Relaxed point defects in KAgLa2Te4 (P21/c)

Each is one defect in a periodic cell, named by the atoms that it adds and removes. Nearby atoms may have rearranged, and its site needn't be the most stable one. Unless it was free, the lattice is the bulk crystal's, which may come from another functional.

One Te vacancy (Ag8K8La16Te31, charge +2), loosely relaxed in r2SCAN+rVV10:
63
Lattice="1.3622 9.2936 -7.942 1.3622 -9.2936 -7.942 -15.5337 0 -0.0122" pbc="T T T"
La -1.209 -1.155 -14.485
K -5.345 1.177 -13.894
La -9.545 -1.353 -13.116
Te 0.365 -3.446 -12.917
Te 0.512 1.123 -12.853
Ag -12.428 -3.541 -12.337
Te -3.391 -1.146 -12.151
Te -3.377 3.496 -12.211
Te -8.144 1.175 -11.748
Te -8.045 -3.567 -11.579
Ag 0.93 3.518 -11.469
Te -11.874 -1.151 -10.97
Te -11.788 3.503 -10.92
La -1.846 -3.49 -10.555
La -1.78 1.198 -10.562
La -1.877 5.797 -10.558
K -5.992 -5.823 -9.881
K -6.051 -1.138 -9.921
K -6.039 3.466 -9.931
La -10.36 -3.502 -9.269
La -10.287 1.15 -9.318
La -10.292 5.857 -9.261
Te -0.311 -1.178 -8.956
Te -0.176 -5.725 -8.899
Te -0.212 3.557 -8.911
Ag -13.363 7.361 -8.925
Ag -13.088 -1.181 -8.421
Te -4.03 1.173 -8.258
Te -4.006 -8.111 -8.207
Te -4.046 -3.46 -8.203
Te -4.067 5.808 -8.192
Te -8.76 -1.172 -7.69
Te -8.747 3.487 -7.707
Ag -0.206 -8.092 -7.556
Te -8.826 -5.858 -7.647
Te -8.839 8.213 -7.604
Ag 0.236 1.177 -7.506
Te -12.585 -3.54 -6.956
Te -12.493 1.178 -6.983
Te -12.523 5.767 -6.917
La -2.48 -5.769 -6.568
La -2.512 -1.118 -6.597
La -2.461 3.473 -6.602
K -6.716 -3.466 -5.976
K -6.682 1.168 -6.027
K -6.74 5.823 -5.969
La -10.997 -1.162 -5.4
La -10.956 3.453 -5.387
La -10.887 -5.603 -5.203
Te -0.995 -3.409 -4.943
Te -0.894 1.128 -4.94
Ag -13.769 -3.433 -4.402
Te -4.738 3.515 -4.291
Te -4.738 -1.141 -4.245
Te -9.344 1.151 -3.776
Te -9.378 -3.403 -3.641
Ag -0.424 3.494 -3.531
Te -13.183 -1.049 -3.027
Te -13.148 3.397 -2.973
La -3.187 1.227 -2.675
K -7.359 -1.117 -1.922
La -11.455 1.164 -1.53
Te -1.748 -1.142 -0.998

One Te vacancy (Ag8K8La16Te31, charge -2), loosely relaxed in r2SCAN+rVV10:
63
Lattice="1.3622 9.2936 -7.942 1.3622 -9.2936 -7.942 -15.5337 0 -0.0122" pbc="T T T"
La -1.2 -1.158 -14.554
K -5.48 1.173 -13.914
La -9.695 -1.16 -13.295
Te 0.398 1.085 -12.897
Ag -12.372 -3.457 -12.451
Te -3.396 -1.169 -12.183
Te -3.355 3.438 -12.193
Te -8.107 -3.421 -11.628
Te -8.126 1.166 -11.605
Ag 0.919 3.446 -11.456
Te -11.956 -1.093 -11.05
Te -11.811 -5.765 -10.917
Te -11.896 3.328 -10.868
La -1.797 5.769 -10.61
La -1.825 -3.477 -10.54
La -1.76 1.116 -10.522
K -6.128 -5.759 -9.903
K -6.082 -1.157 -9.925
K -6.088 3.443 -9.918
La -10.462 5.854 -9.539
La -10.403 -3.348 -9.302
La -10.407 1.059 -9.238
Te -0.355 8.101 -8.954
Te -0.248 -5.777 -8.909
Te -0.201 -1.239 -8.908
Te -0.281 3.503 -8.902
Ag -13.068 8.229 -8.409
Te -4.078 -8.114 -8.232
Te -4.042 -3.497 -8.193
Te -4.03 1.12 -8.222
Te -4.054 5.795 -8.249
Ag -12.663 -1.706 -7.906
Te -8.82 3.517 -7.764
Te -8.801 8.126 -7.722
Te -8.874 -5.698 -7.647
Te -8.666 -1.173 -7.637
Ag 0.279 -8.161 -7.486
Ag 0.274 1.136 -7.48
Te -12.578 5.805 -7.061
Te -12.498 -8.006 -6.94
Te -12.545 1.243 -6.86
La -2.458 -5.82 -6.563
La -2.445 -1.192 -6.582
La -2.514 3.457 -6.587
K -6.781 1.202 -5.993
K -6.812 5.813 -6.022
K -6.738 -3.497 -5.944
La -10.967 3.508 -5.381
La -10.977 -1.216 -5.347
La -11.019 -5.742 -5.218
Te -0.865 -3.495 -4.981
Ag -13.101 -3.417 -4.998
Te -1.034 5.831 -4.992
Te -0.96 1.135 -4.936
Te -4.715 -1.168 -4.254
Te -4.76 3.513 -4.253
Te -9.419 1.222 -3.711
Te -9.324 -3.485 -3.644
Ag -0.407 3.494 -3.52
Te -13.321 -0.971 -3.031
La -3.187 1.186 -2.623
K -7.451 -1.136 -2.003
La -11.657 1.163 -1.387

One Te vacancy (Ag8K8La16Te31, charge +1, atomic moments summing to 0.3 μB), loosely relaxed in r2SCAN+rVV10:
63
Lattice="1.3622 9.2936 -7.942 1.3622 -9.2936 -7.942 -15.5337 0 -0.0122" pbc="T T T"
La -1.188 -1.115 -14.497
K -5.367 1.174 -13.907
La -9.649 -1.209 -13.253
Te 0.362 -3.427 -12.921
Te 0.513 1.154 -12.868
Ag -12.405 -3.545 -12.335
Te -3.364 -1.134 -12.152
Te -3.346 3.503 -12.211
Te -8.115 1.163 -11.704
Te -8.09 -3.456 -11.645
Ag 0.937 3.548 -11.446
Te -11.898 -1.13 -10.971
Te -11.796 3.454 -10.938
La -1.836 -3.483 -10.553
La -1.765 1.209 -10.557
La -1.862 5.815 -10.554
K -6.047 -5.791 -9.941
K -6.062 -1.147 -9.934
K -6.049 3.484 -9.945
La -10.339 -3.473 -9.31
La -10.273 1.138 -9.31
La -10.286 5.806 -9.301
Te -0.182 -5.74 -8.907
Te -0.32 -1.167 -8.933
Te -0.229 3.562 -8.899
Ag -13.29 7.422 -8.858
Ag -13.072 -1.174 -8.417
Te -4.038 1.189 -8.254
Te -4.021 -8.095 -8.227
Te -4.042 -3.47 -8.202
Te -4.05 5.836 -8.189
Te -8.783 -5.812 -7.691
Te -8.747 -1.173 -7.664
Te -8.741 3.466 -7.676
Te -8.784 8.125 -7.642
Ag 0.128 -8.091 -7.502
Ag 0.259 1.189 -7.481
Te -12.582 -3.544 -6.996
Te -12.481 1.176 -6.956
Te -12.531 5.709 -6.931
La -2.454 -5.785 -6.582
La -2.54 -1.114 -6.589
La -2.475 3.491 -6.587
K -6.731 -3.484 -5.963
K -6.724 1.165 -5.968
K -6.744 5.822 -5.957
La -10.998 -1.196 -5.367
La -10.968 -5.768 -5.335
La -10.945 3.46 -5.325
Te -1.003 -3.4 -4.949
Te -0.921 1.143 -4.937
Ag -13.757 -3.471 -4.427
Te -4.736 3.522 -4.274
Te -4.743 -1.136 -4.228
Te -9.436 -3.52 -3.718
Te -9.435 1.129 -3.679
Ag -0.408 3.522 -3.54
Te -13.205 -1.086 -3.057
Te -13.157 3.408 -2.949
La -3.176 1.23 -2.645
K -7.407 -1.159 -1.96
La -11.583 1.132 -1.374
Te -1.721 -1.122 -0.977

One Te vacancy (Ag8K8La16Te31, charge -1, atomic moments summing to 0.5 μB), relaxed in r2SCAN+rVV10:
63
Lattice="1.3622 9.2936 -7.942 1.3622 -9.2936 -7.942 -15.5337 0 -0.0122" pbc="T T T"
La -1.19 -1.151 -14.546
K -5.426 1.198 -13.915
La -9.726 -1.151 -13.282
Te 0.427 1.09 -12.89
Ag -12.398 -3.435 -12.4
Te -3.383 -1.158 -12.168
Te -3.335 3.448 -12.183
Te -8.128 1.198 -11.668
Te -8.148 -3.444 -11.636
Ag 0.92 3.449 -11.451
Te -11.853 3.517 -10.961
Te -11.825 -5.783 -10.913
Te -11.948 -1.098 -10.944
La -1.78 5.77 -10.592
La -1.827 -3.481 -10.535
La -1.735 1.122 -10.518
K -6.101 -5.754 -9.922
K -6.089 -1.155 -9.939
K -6.066 3.464 -9.926
La -10.38 5.865 -9.377
La -10.402 -3.371 -9.316
La -10.38 1.166 -9.32
Te -0.235 -5.762 -8.903
Te -0.176 -1.254 -8.892
Te -0.24 3.503 -8.894
Te -0.335 8.107 -8.948
Ag -13.058 8.201 -8.444
Te -4.067 -8.113 -8.238
Te -4.048 -3.486 -8.19
Te -4.023 1.121 -8.233
Te -4.042 5.798 -8.242
Te -8.847 -5.712 -7.681
Ag -12.97 -1.992 -7.668
Te -8.741 -1.143 -7.68
Te -8.801 3.508 -7.719
Te -8.788 8.16 -7.667
Ag 0.258 -8.141 -7.491
Ag 0.278 1.133 -7.472
Te -12.503 -8.025 -6.962
Te -12.6 5.805 -7.022
Te -12.504 1.143 -6.944
La -2.456 -5.817 -6.569
La -2.45 -1.186 -6.583
La -2.49 3.458 -6.598
K -6.743 -3.481 -5.955
K -6.754 1.174 -5.984
K -6.787 5.82 -5.981
La -11.019 3.493 -5.379
La -11.003 -5.735 -5.294
Ag -13.296 -3.353 -5.264
La -10.944 -1.168 -5.321
Te -0.853 -3.489 -4.983
Te -1.027 5.834 -4.986
Te -0.938 1.13 -4.93
Te -4.745 3.503 -4.263
Te -4.704 -1.177 -4.241
Te -9.383 -3.483 -3.666
Te -9.423 1.228 -3.711
Ag -0.43 3.496 -3.519
Te -13.252 -1.09 -3.045
La -3.172 1.188 -2.619
K -7.437 -1.15 -1.988
La -11.667 1.154 -1.39

One Ag vacancy (Ag7K8La16Te32, charge -1), relaxed in r2SCAN+rVV10:
63
Lattice="1.3622 9.2936 -7.942 1.3622 -9.2936 -7.942 -15.5337 0 -0.0122" pbc="T T T"
La -1.135 -1.136 -14.566
K -5.385 1.166 -13.907
La -9.686 -1.182 -13.308
Te 0.354 -3.457 -12.917
Te 0.437 1.134 -12.889
Ag -12.38 -3.501 -12.398
Te -3.373 -1.157 -12.188
Te -3.36 3.502 -12.203
Te -8.069 1.153 -11.671
Te -8.076 -3.473 -11.626
Ag 0.95 3.499 -11.462
Te -11.893 -1.128 -10.954
Te -11.807 3.447 -10.923
La -1.853 -3.505 -10.573
La -1.794 1.184 -10.575
La -1.812 5.835 -10.536
K -6.071 -5.806 -9.947
K -6.073 -1.16 -9.938
K -6.068 3.484 -9.945
La -10.329 -3.465 -9.308
La -10.271 1.139 -9.312
La -10.362 5.834 -9.296
Te -0.334 -1.191 -8.952
Te -0.253 -5.765 -8.912
Te -0.245 3.52 -8.91
Te -0.266 8.112 -8.935
Ag -13.074 -1.157 -8.407
Te -4.061 -8.116 -8.239
Te -4.059 -3.482 -8.212
Te -4.049 1.164 -8.248
Te -4.06 5.8 -8.203
Te -8.751 -5.816 -7.704
Te -8.749 -1.166 -7.66
Te -8.741 3.479 -7.7
Te -8.746 8.129 -7.65
Ag 0.308 -8.145 -7.492
Ag 0.273 1.153 -7.493
Te -12.469 -8.129 -6.976
Te -12.575 -3.527 -6.997
Te -12.48 1.191 -6.962
Te -12.543 5.793 -6.981
La -2.476 -5.822 -6.587
La -2.53 -1.142 -6.592
La -2.478 3.466 -6.583
K -6.759 -3.488 -5.96
K -6.75 1.163 -5.968
K -6.757 5.807 -5.958
La -10.992 -5.822 -5.362
La -10.972 3.527 -5.352
La -11.037 -1.185 -5.303
Te -1.002 -3.452 -4.986
Te -0.924 1.122 -4.948
Ag -13.741 -3.48 -4.427
Te -4.73 3.477 -4.266
Te -4.742 -1.16 -4.247
Te -9.439 -3.5 -3.685
Te -9.427 1.156 -3.716
Ag -0.411 3.492 -3.518
Te -13.229 -1.148 -2.978
Te -13.167 3.458 -2.974
La -3.137 1.151 -2.6
K -7.436 -1.168 -1.99
La -11.672 1.11 -1.373

One La vacancy (Ag8K8La15Te32, charge -3), relaxed in r2SCAN+rVV10:
63
Lattice="1.3622 9.2936 -7.942 1.3622 -9.2936 -7.942 -15.5337 0 -0.0122" pbc="T T T"
La -1.177 -1.147 -14.535
K -5.399 1.165 -13.982
La -9.652 -1.131 -13.192
Te 0.409 1.14 -12.893
Ag -12.339 -3.425 -12.321
Te -3.376 -1.136 -12.163
Te -3.37 3.465 -12.194
Te -7.992 1.166 -11.791
Te -8.079 -3.492 -11.628
Ag 1.065 3.503 -11.447
Te -11.837 -1.098 -10.949
Te -11.743 3.399 -10.893
La -1.86 -3.489 -10.567
La -1.856 5.79 -10.574
La -1.787 1.176 -10.546
K -6.108 -5.793 -9.966
K -6.199 -1.107 -9.925
K -6.185 3.425 -9.929
La -10.318 -3.368 -9.297
La -10.328 5.745 -9.288
Te -0.338 8.109 -8.953
Te -0.275 -5.776 -8.931
Te -0.333 -1.19 -8.941
Te -0.267 3.52 -8.924
Ag -12.992 -1.141 -8.415
Ag -13.021 8.131 -8.422
Te -4.052 -8.126 -8.255
Te -4.076 -3.482 -8.223
Te -4.056 1.167 -8.249
Te -4.072 5.808 -8.22
Te -8.765 -5.825 -7.737
Te -8.776 8.149 -7.69
Te -8.706 -1.284 -7.57
Te -8.692 3.631 -7.607
Ag 0.284 -8.136 -7.487
Ag 0.354 1.156 -7.463
Te -12.496 -8.093 -6.976
Te -12.577 -3.532 -6.986
Te -12.59 5.779 -6.979
Te -12.463 1.178 -6.94
La -2.492 -5.811 -6.587
La -2.545 -1.147 -6.607
La -2.495 3.471 -6.603
K -6.848 1.167 -6.06
K -6.784 -3.563 -5.935
K -6.784 5.895 -5.931
La -10.977 -1.163 -5.417
La -10.944 3.468 -5.441
La -10.943 -5.835 -5.271
Te -1.018 -3.45 -4.98
Te -0.972 1.135 -4.952
Te -1.022 5.83 -4.982
Ag -13.667 -3.571 -4.379
Te -4.745 3.486 -4.281
Te -4.757 -1.156 -4.248
Te -9.433 -3.491 -3.667
Te -9.413 1.163 -3.722
Ag -0.344 3.495 -3.518
Te -13.232 -1.132 -3.027
Te -13.134 3.468 -2.981
La -3.18 1.179 -2.635
K -7.48 -1.173 -2.006
La -11.645 1.134 -1.394

One La vacancy (Ag8K8La15Te32, charge -2, atomic moments summing to 0.6 μB), relaxed in r2SCAN+rVV10:
63
Lattice="1.3622 9.2936 -7.942 1.3622 -9.2936 -7.942 -15.5337 0 -0.0122" pbc="T T T"
La -1.17 -1.146 -14.535
K -5.396 1.162 -13.971
La -9.663 -1.119 -13.201
Te 0.349 -3.46 -12.922
Te 0.43 1.142 -12.885
Ag -12.352 -3.41 -12.317
Te -3.373 -1.138 -12.167
Te -3.366 3.468 -12.199
Te -8.015 1.164 -11.78
Te -8.077 -3.475 -11.628
Ag 1.064 3.509 -11.451
Te -11.838 -1.097 -10.922
Te -11.739 3.393 -10.887
La -1.856 -3.493 -10.569
La -1.785 1.18 -10.553
La -1.855 5.797 -10.573
K -6.097 -5.791 -9.962
K -6.187 -1.105 -9.922
K -6.172 3.423 -9.927
La -10.312 -3.389 -9.287
La -10.348 5.767 -9.299
Te -0.333 8.11 -8.952
Te -0.265 -5.769 -8.926
Te -0.323 -1.185 -8.945
Te -0.251 3.528 -8.926
Ag -13.01 -1.14 -8.404
Ag -13.029 8.13 -8.44
Te -4.047 -8.124 -8.255
Te -4.07 -3.481 -8.22
Te -4.047 1.171 -8.247
Te -4.07 5.806 -8.218
Te -8.766 -5.834 -7.734
Te -8.785 8.13 -7.678
Te -8.721 -1.271 -7.584
Te -8.746 3.59 -7.624
Ag 0.27 -8.131 -7.487
Ag 0.333 1.168 -7.48
Te -12.502 -8.094 -6.988
Te -12.581 -3.533 -6.985
Te -12.597 5.786 -6.977
Te -12.466 1.177 -6.95
La -2.483 -5.813 -6.589
La -2.543 -1.151 -6.61
La -2.485 3.479 -6.604
K -6.835 1.159 -6.051
K -6.781 -3.555 -5.941
K -6.778 5.874 -5.937
La -10.935 -1.209 -5.4
La -10.942 3.518 -5.395
La -10.945 -5.841 -5.283
Te -1.009 -3.448 -4.98
Te -0.943 1.129 -4.956
Ag -13.689 -3.585 -4.384
Te -4.75 -1.15 -4.251
Te -4.741 3.482 -4.286
Te -9.432 -3.504 -3.654
Te -9.425 1.166 -3.727
Ag -0.375 3.496 -3.52
Te -13.241 -1.133 -3.058
Te -13.152 3.464 -2.99
La -3.17 1.181 -2.631
K -7.468 -1.171 -2.001
La -11.649 1.135 -1.385

One interstitial Te atom (Ag8K8La16Te33, charge -2), loosely relaxed in r2SCAN+rVV10:
65
Lattice="1.3622 9.2936 -7.942 1.3622 -9.2936 -7.942 -15.5337 0 -0.0122" pbc="T T T"
Te -10.992 0.939 -15.052
La -1.335 -1.191 -14.577
K -5.391 1.244 -13.921
La -9.579 -1.197 -13.28
Te 0.24 0.556 -12.654
Ag -12.423 -3.46 -12.393
Te -3.303 3.478 -12.292
Te -3.539 -1.204 -12.2
Te -8.148 1.237 -11.718
Te -8.041 -3.484 -11.589
Ag 0.958 3.089 -11.343
Te -11.85 -1.066 -11.012
La -1.862 -3.53 -10.623
La -1.933 1.11 -10.576
La -1.939 5.794 -10.574
Te -11.797 3.603 -10.521
K -6.089 3.471 -10.038
K -6.057 -5.796 -9.863
K -6.086 -1.176 -9.916
La -10.35 -3.417 -9.309
La -10.247 1.183 -9.295
La -10.202 5.913 -9.271
Te -0.274 -5.836 -9.23
Te -0.321 3.49 -8.952
Te -0.386 -1.241 -8.937
Te -0.39 8.095 -8.932
Ag -13.125 -0.924 -8.524
Ag -13.121 7.937 -8.535
Te -3.996 -8.052 -8.207
Te -3.975 -3.592 -8.177
Te -4.161 1.162 -8.245
Te -4.171 5.734 -8.238
Te -8.715 -1.14 -7.669
Te -8.681 3.498 -7.671
Te -8.886 -5.748 -7.613
Ag 0.271 1.12 -7.554
Te -8.647 8.179 -7.624
Ag 0.213 -8.316 -7.274
Te -12.523 -3.22 -7.037
Te -12.51 5.736 -6.966
Te -12.473 1.283 -6.927
La -2.617 -1.171 -6.615
La -2.535 3.428 -6.624
La -2.083 -5.835 -6.465
K -6.749 -3.517 -5.995
K -6.754 1.164 -5.969
K -6.773 5.774 -5.948
Te 0.918 -5.923 -5.838
La -11.388 -5.795 -5.357
La -10.95 -1.113 -5.342
La -10.907 3.532 -5.323
Te -1.028 5.819 -5.11
Te -0.953 1.091 -5.022
Te -1.108 -3.101 -4.743
Ag -13.8 -3.391 -4.377
Te -4.847 -1.167 -4.253
Te -4.784 3.46 -4.303
Te -9.488 -3.522 -3.767
Ag -0.368 3.483 -3.755
Te -9.356 1.197 -3.711
Te -13.164 -1.041 -3.028
Te -13.141 3.482 -2.995
La -3.191 1.153 -2.665
K -7.426 -1.158 -1.99
La -11.556 1.184 -1.369

One interstitial Te atom (Ag8K8La16Te33, charge -1, atomic moments summing to 0.7 μB), loosely relaxed in r2SCAN+rVV10:
65
Lattice="1.3622 9.2936 -7.942 1.3622 -9.2936 -7.942 -15.5337 0 -0.0122" pbc="T T T"
Te -11.107 1.037 -14.999
La -1.33 -1.232 -14.615
K -5.391 1.23 -13.904
La -9.631 -1.171 -13.265
Te 0.313 0.63 -12.808
Ag -12.421 -3.44 -12.39
Te -3.305 3.445 -12.286
Te -3.488 -1.234 -12.199
Te -8.157 1.242 -11.714
Te -8.062 -3.456 -11.601
Ag 1.017 2.988 -11.285
Te -11.869 -1.05 -10.991
Te -11.796 -5.792 -10.93
La -1.86 -3.575 -10.619
La -1.884 1.081 -10.603
La -1.913 5.747 -10.589
Te -11.777 3.623 -10.506
K -6.091 3.461 -10.041
K -6.072 -5.787 -9.868
K -6.083 -1.174 -9.932
La -10.348 -3.406 -9.308
La -10.24 1.197 -9.273
Te -0.278 -5.922 -9.188
La -10.202 5.933 -9.246
Te -0.359 -1.263 -8.978
Te -0.388 8.043 -8.967
Te -0.306 3.457 -8.947
Ag -13.112 -0.926 -8.498
Ag -13.121 8.004 -8.494
Te -4.125 1.149 -8.281
Te -4.149 5.698 -8.263
Te -4.019 -8.083 -8.219
Te -3.981 -3.599 -8.184
Te -8.718 -1.135 -7.661
Te -8.68 3.511 -7.654
Te -8.893 -5.743 -7.602
Te -8.692 8.22 -7.604
Ag 0.271 1.087 -7.538
Ag 0.202 -8.238 -7.44
Te -12.51 -3.216 -7.009
Te -12.529 5.765 -6.967
Te -12.476 1.291 -6.915
La -2.601 -1.178 -6.649
La -2.521 3.405 -6.619
La -2.169 -5.842 -6.493
K -6.759 -3.53 -5.991
K -6.748 1.157 -5.972
K -6.768 5.79 -5.956
Te 0.894 -5.776 -5.791
La -11.335 -5.756 -5.318
La -10.944 -1.086 -5.317
La -10.923 3.555 -5.319
Te -1.03 5.797 -5.077
Te -0.957 1.055 -5.014
Te -1.052 -3.166 -4.805
Ag -13.77 -3.362 -4.334
Te -4.827 -1.218 -4.281
Te -4.779 3.442 -4.312
Te -9.484 -3.499 -3.743
Te -9.38 1.224 -3.693
Ag -0.381 3.446 -3.731
Te -13.175 -1.018 -3.004
La -3.229 1.101 -2.688
K -7.434 -1.158 -1.991
La -11.597 1.218 -1.354

One interstitial Te atom (Ag8K8La16Te33, charge -3, atomic moments summing to 0.5 μB), loosely relaxed in r2SCAN+rVV10:
65
Lattice="1.3622 9.2936 -7.942 1.3622 -9.2936 -7.942 -15.5337 0 -0.0122" pbc="T T T"
Te -11.01 0.945 -15.064
La -1.322 -1.177 -14.58
K -5.401 1.236 -13.929
La -9.587 -1.194 -13.296
Te 0.274 0.533 -12.641
Ag -12.426 -3.46 -12.387
Te -3.329 3.477 -12.304
Te -3.528 -1.185 -12.198
Te -8.151 1.23 -11.723
Te -8.027 -3.482 -11.608
Ag 0.902 3.078 -11.363
Te -11.833 -1.061 -11.018
La -1.876 -3.526 -10.62
La -1.904 1.138 -10.579
La -1.918 5.775 -10.592
Te -11.85 3.559 -10.465
K -6.086 3.471 -10.042
K -6.066 -5.796 -9.864
K -6.084 -1.174 -9.921
La -10.338 -3.421 -9.314
La -10.233 1.188 -9.281
La -10.233 5.893 -9.291
Te -0.262 -5.805 -9.22
Te -0.387 -1.242 -8.929
Te -0.302 3.515 -8.908
Te -0.379 8.084 -8.93
Ag -13.126 -0.91 -8.543
Ag -13.109 7.928 -8.531
Te -4.165 1.163 -8.256
Te -4.004 -8.041 -8.211
Te -3.983 -3.592 -8.178
Te -4.158 5.739 -8.25
Te -8.706 -1.148 -7.665
Te -8.668 3.507 -7.671
Te -8.89 -5.749 -7.604
Te -8.654 8.158 -7.636
Ag 0.262 1.123 -7.54
Ag 0.201 -8.304 -7.272
Te -12.515 -3.221 -7.089
Te -12.514 5.722 -6.957
Te -12.478 1.273 -6.911
La -2.629 -1.17 -6.621
La -2.537 3.427 -6.629
La -2.08 -5.838 -6.446
K -6.75 -3.503 -5.985
K -6.75 1.165 -5.97
K -6.753 5.786 -5.956
Te 0.942 -5.883 -5.834
La -10.963 -1.139 -5.35
La -11.43 -5.787 -5.338
La -10.895 3.521 -5.328
Te -1.03 5.821 -5.095
Te -0.966 1.079 -5.011
Te -1.09 -3.087 -4.76
Ag -13.778 -3.395 -4.378
Te -4.794 3.464 -4.296
Te -4.84 -1.157 -4.243
Te -9.493 -3.533 -3.761
Ag -0.373 3.475 -3.753
Te -9.356 1.183 -3.715
Te -13.171 -1.032 -3.034
Te -13.135 3.472 -3.006
La -3.178 1.163 -2.646
K -7.423 -1.161 -1.987
La -11.553 1.173 -1.368

One interstitial K atom (Ag8K9La16Te32, charge +1), relaxed in r2SCAN+rVV10:
65
Lattice="1.3622 9.2936 -7.942 1.3622 -9.2936 -7.942 -15.5337 0 -0.0122" pbc="T T T"
Te -11.058 1.176 -14.881
La -1.196 -1.235 -14.563
K -5.416 1.108 -13.907
La -9.639 -1.184 -13.258
Te 0.389 1.088 -12.957
Ag -12.409 -3.461 -12.354
Te -3.392 -1.205 -12.203
Te -3.464 3.393 -12.2
Te -8.066 -3.469 -11.619
Te -8.074 1.16 -11.623
Ag 0.821 3.378 -11.367
Te -11.902 -1.081 -10.957
Te -11.832 3.566 -10.988
Te -11.823 -5.783 -10.857
La -1.894 -3.549 -10.604
La -1.819 1.098 -10.554
La -1.947 5.678 -10.569
K -6.043 -5.799 -9.94
K -6.074 -1.164 -9.932
K -6.108 3.454 -9.885
La -10.294 -3.4 -9.307
La -10.337 1.209 -9.305
La -10.364 5.89 -9.274
Te -0.442 -5.963 -9.044
Te -0.331 -1.287 -8.952
Te -0.374 7.944 -9.031
Te -0.286 3.452 -8.869
Ag -13.09 -1.064 -8.418
Ag -13.143 8.158 -8.408
Te -4.106 -8.221 -8.26
Te -4.093 -3.501 -8.232
Te -4.058 1.109 -8.244
Te -4.099 5.734 -8.195
Te -8.708 -5.756 -7.689
Te -8.763 -1.079 -7.674
Te -8.815 3.521 -7.692
Ag 0.247 -8.402 -7.598
Te -8.765 8.144 -7.639
Ag 0.25 1.062 -7.488
Te -12.608 5.806 -6.973
Te -12.383 -3.331 -6.891
Te -12.506 1.247 -6.921
La -2.69 -5.888 -6.625
La -2.545 -1.206 -6.604
La -2.5 3.395 -6.575
K -14.435 -5.685 -6.261
K -6.787 -3.47 -5.976
K -6.759 1.173 -5.993
K -6.777 5.783 -5.966
La -10.789 -5.752 -5.279
La -10.926 -1.046 -5.274
La -10.997 3.556 -5.323
Te -1.02 5.779 -4.979
Te -1.059 -3.538 -4.933
Te -0.944 1.029 -4.941
Ag -13.74 -3.228 -4.354
Te -4.801 -1.266 -4.284
Te -4.762 3.43 -4.29
Te -9.39 1.257 -3.692
Te -9.429 -3.431 -3.63
Ag -0.41 3.411 -3.562
Te -13.227 -0.957 -2.967
La -3.267 1.036 -2.704
K -7.449 -1.177 -1.976
La -11.582 1.206 -1.335

One interstitial Ag atom (Ag9K8La16Te32, charge +1), relaxed in r2SCAN+rVV10:
65
Lattice="1.3622 9.2936 -7.942 1.3622 -9.2936 -7.942 -15.5337 0 -0.0122" pbc="T T T"
La -1.167 -1.152 -14.536
K -5.384 1.158 -13.914
La -9.652 -1.187 -13.281
Te 0.354 -3.457 -12.907
Te 0.429 1.118 -12.881
Ag -12.388 -3.491 -12.382
Te -3.379 -1.16 -12.183
Te -3.378 3.491 -12.216
Te -8.055 -3.487 -11.646
Te -8.058 1.136 -11.649
Ag 0.964 3.462 -11.449
Te -11.888 -1.128 -10.958
Te -11.797 3.444 -10.924
La -1.886 -3.513 -10.595
La -1.833 1.206 -10.587
La -1.889 5.783 -10.528
K -6.06 -5.81 -9.938
K -6.066 -1.171 -9.926
K -6.07 3.485 -9.938
La -10.279 -3.467 -9.342
La -10.272 1.135 -9.301
La -10.332 5.828 -9.303
Te -0.318 -1.169 -8.984
Te -0.326 8.092 -8.965
Te -0.232 -5.829 -8.941
Te -0.244 3.519 -8.919
Ag -13.039 -1.139 -8.41
Ag -13.074 8.144 -8.404
Te -4.046 -8.135 -8.244
Te -4.045 -3.495 -8.196
Te -4.052 1.167 -8.249
Te -4.06 5.798 -8.2
Te -8.747 -5.805 -7.688
Te -8.756 3.484 -7.698
Te -8.76 8.127 -7.653
Te -8.758 -1.171 -7.649
Ag 0.288 -8.191 -7.465
Ag 0.227 -3.494 -7.473
Ag 0.281 1.172 -7.475
Te -12.496 -3.526 -6.968
Te -12.578 5.767 -6.993
Te -12.477 -8.094 -6.945
Te -12.484 1.186 -6.941
La -2.503 -5.848 -6.586
La -2.562 -1.127 -6.6
La -2.469 3.462 -6.589
K -6.758 -3.485 -5.959
K -6.75 1.16 -5.972
K -6.752 5.805 -5.968
La -10.916 -5.822 -5.301
La -10.978 -1.148 -5.297
La -10.958 3.508 -5.342
Te -1.006 -3.443 -4.935
Te -0.926 1.099 -4.939
Ag -13.72 -3.492 -4.396
Te -4.732 3.468 -4.279
Te -4.743 -1.174 -4.238
Te -9.438 -3.485 -3.681
Te -9.424 1.176 -3.713
Ag -0.384 3.476 -3.564
Te -13.256 -1.11 -3.017
Te -13.159 3.462 -2.973
La -3.193 1.139 -2.645
K -7.438 -1.164 -1.987
La -11.633 1.143 -1.362
